Relaxed crystal structures

ScSb3Te6 (R-3m), relaxed in r2SCAN+D4:
{"group": "R-3m", "cell": {"a": 8.494, "c": 31.358}, "sites": [["Sc", "6c", 0, 0, 0.3894], ["Sb", "18h", 0.166, 0.834, 0.9352], ["Te", "3a", 0, 0, 0], ["Te", "6c", 0, 0, 0.2141], ["Te", "9e", 0.5, 0, 0], ["Te", "18h", 0.1575, 0.8425, 0.5532]]}

Sb2TeS2 (Pnma), relaxed in r2SCAN+D4:
{"group": "Pnma", "cell": {"a": 12.694, "b": 4, "c": 11.713}, "sites": [["Sb", "4c", 0.534, 0.25, 0.1855], ["Sb", "4c", 0.63, 0.75, 0.4698], ["Te", "4c", 0.6372, 0.75, 0.0554], ["S", "4c", 0.6845, 0.25, 0.3254], ["S", "4c", 0.4539, 0.75, 0.3834]]}

SbTeI (Pnma), relaxed in r2SCAN+D4:
{"group": "Pnma", "cell": {"a": 9.208, "b": 4.276, "c": 11.017}, "sites": [["Sb", "4c", 0.1112, 0.25, 0.1358], ["Te", "4c", 0.8233, 0.25, 0.0443], ["I", "4c", 0.5239, 0.25, 0.8219]]}

GaSbTe (R-3m), relaxed in r2SCAN+D4:
{"group": "R-3m", "cell": {"a": 4.102, "c": 40.177}, "sites": [["Ga", "6c", 0, 0, 0.0301], ["Te", "6c", 0, 0, 0.3942], ["Sb", "6c", 0, 0, 0.1467]]}

SbTeBr (Pnma), relaxed in r2SCAN+D4:
{"group": "Pnma", "cell": {"a": 8.232, "b": 4.173, "c": 11.623}, "sites": [["Sb", "4c", 0.1141, 0.25, 0.1334], ["Te", "4c", 0.7965, 0.25, 0.0357], ["Br", "4c", 0.5385, 0.25, 0.7879]]}

Sb2TeSe2 (Pnma), relaxed in r2SCAN+D4:
{"group": "Pnma", "cell": {"a": 12.751, "b": 4.087, "c": 11.912}, "sites": [["Sb", "4c", 0.5321, 0.25, 0.1788], ["Sb", "4c", 0.6342, 0.75, 0.4644], ["Te", "4c", 0.6347, 0.75, 0.0517], ["Se", "4c", 0.6975, 0.25, 0.3159], ["Se", "4c", 0.4491, 0.75, 0.3747]]}

ScSbTe2I2 (C2/m), relaxed in r2SCAN+D4:
{"group": "C2/m", "cell": {"a": 18.718, "b": 4.178, "c": 14.31, "beta": 127.2}, "sites": [["Sb", "4i", 0.1231, 0, 0.8472], ["Sc", "4i", 0.2498, 0, 0.2625], ["Te", "4i", 0.301, 0, 0.9155], ["Te", "4i", 0.4356, 0, 0.3232], ["I", "4i", 0.1834, 0, 0.5626], ["I", "4i", 0.0768, 0, 0.1918]]}

ScSbSe3 (Pnma), relaxed in r2SCAN+D4:
{"group": "Pnma", "cell": {"a": 9.844, "b": 3.908, "c": 13.73}, "sites": [["Sc", "4c", 0.1519, 0.25, 0.038], ["Sb", "4c", 0.0465, 0.25, 0.6495], ["Se", "4c", 0.1666, 0.25, 0.4763], ["Se", "4c", 0.2912, 0.25, 0.2118], ["Se", "4c", 0.4952, 0.25, 0.6167]]}

Sb4TeS5 (Pmn21), relaxed in r2SCAN+D4:
{"group": "Pmn2_1", "cell": {"a": 3.913, "b": 12.218, "c": 11.486}, "sites": [["Sb", "2a", 0, 0.2702, 0.185], ["Sb", "2a", 0, 0.633, 0.9771], ["Sb", "2a", 0, 0.799, 0.3252], ["Sb", "2a", 0, 0.0928, 0.5398], ["Te", "2a", 0, 0.6177, 0.5537], ["S", "2a", 0, 0.4251, 0.3278], ["S", "2a", 0, 0.815, 0.8885], ["S", "2a", 0, 0.1176, 0.9364], ["S", "2a", 0, 0.9621, 0.1898], ["S", "2a", 0, 0.2776, 0.6274]]}

Sb4TeS5 (Pmc21), relaxed in r2SCAN+D4:
{"group": "Pmc2_1", "cell": {"a": 3.917, "b": 11.594, "c": 12.002}, "sites": [["Sb", "2a", 0, 0.9556, 0.5202], ["Sb", "2a", 0, 0.3053, 0.3539], ["Sb", "2b", 0.5, 0.2407, 0.6324], ["Sb", "2b", 0.5, 0.5896, 0.4557], ["Te", "2b", 0.5, 0.8199, 0.6284], ["S", "2a", 0, 0.0888, 0.6832], ["S", "2a", 0, 0.694, 0.3659], ["S", "2a", 0, 0.3909, 0.5413], ["S", "2b", 0.5, 0.1552, 0.4453], ["S", "2b", 0.5, 0.4498, 0.2921]]}

Sb2TeS2 (Pnma), relaxed in r2SCAN+D4:
{"group": "Pnma", "cell": {"a": 12.331, "b": 3.977, "c": 11.361}, "sites": [["Sb", "4c", 0.5295, 0.25, 0.1668], ["Sb", "4c", 0.6401, 0.75, 0.4776], ["S", "4c", 0.6122, 0.75, 0.0557], ["Te", "4c", 0.7236, 0.25, 0.307], ["S", "4c", 0.4651, 0.75, 0.3752]]}

ScSbS3 (Pnma), relaxed in r2SCAN+D4:
{"group": "Pnma", "cell": {"a": 9.4, "b": 3.75, "c": 13.083}, "sites": [["Sc", "4c", 0.1545, 0.25, 0.0385], ["Sb", "4c", 0.0415, 0.25, 0.6549], ["S", "4c", 0.164, 0.25, 0.4825], ["S", "4c", 0.296, 0.25, 0.212], ["S", "4c", 0.494, 0.25, 0.6143]]}
